Crystal record: RbOsOBr4 (C2/m)

This crystal was built from KOsOBr4 (C2/m; itself a constructed crystal) by replacing K by Rb.

We optimised the atoms and lattice with plane-wave r2SCAN+D3(BJ) in VASP, keeping the symmetry. For comparison we relaxed it with rev-vdW-DF2 (VASP).

Computing times, on virtual CPUs of a shared Intel Xeon server
Method | k-points | One run
r2SCAN+D3(BJ) (VASP) | 11×11×6 | not given
r2SCAN+D3(BJ) (GPAW) | 11×11×6 | 24 min on 8 CPUs
rev-vdW-DF2 (VASP) | 11×11×6 | not given
TASK (VASP) | 11×11×6 | not given
One run is the wall time to compute the 7-atom cell from scratch, at fixed geometry with those k-points, plus any analysis of its bands, orbitals and charges, which differs between methods.

The formation energy's elemental references include the Br2 molecule. The density of states is a broadened average over interpolated bands, and can be 20% or more from the value at the Fermi level itself. The k-mesh alone can make changes of about 3% in the density of states, so its trend here is hardly resolved. A review of the runs doubts the density of states, as the average over energy may be far from the value at the Fermi level itself, and can even change the other way.

Formation energy (eV/atom): r2SCAN+D3(BJ) gives −1.065, rev-vdW-DF2 gives −1.020
Volume per atom (Å³): r2SCAN+D3(BJ) gives 26.30, rev-vdW-DF2 gives 26.13
Density of states at E_F (states/eV per atom): r2SCAN+D3(BJ) gives 0.86, rev-vdW-DF2 gives 0.96

It has no band gap in r2SCAN+D3(BJ), and the states at the Fermi level are mainly Os d and Br p. The hybrid HSE06+D3(BJ) in the program VASP has no result, as it failed a test of convergence.

The crystal is monoclinic (C2/m). Its primitive cell in POSCAR format:
RbOsOBr4
1.0
0 -3.7106 0
2.0974 1.8553 6.1558
-8.0686 0 -0.0215
O Rb Br Os
1 1 4 1
Direct
0 0 0.5
0 0 0
0.6496 0.2992 0.7935
0.3504 0.7008 0.2065
0.6407 0.2813 0.3513
0.3593 0.7187 0.6487
0.5 0 0.5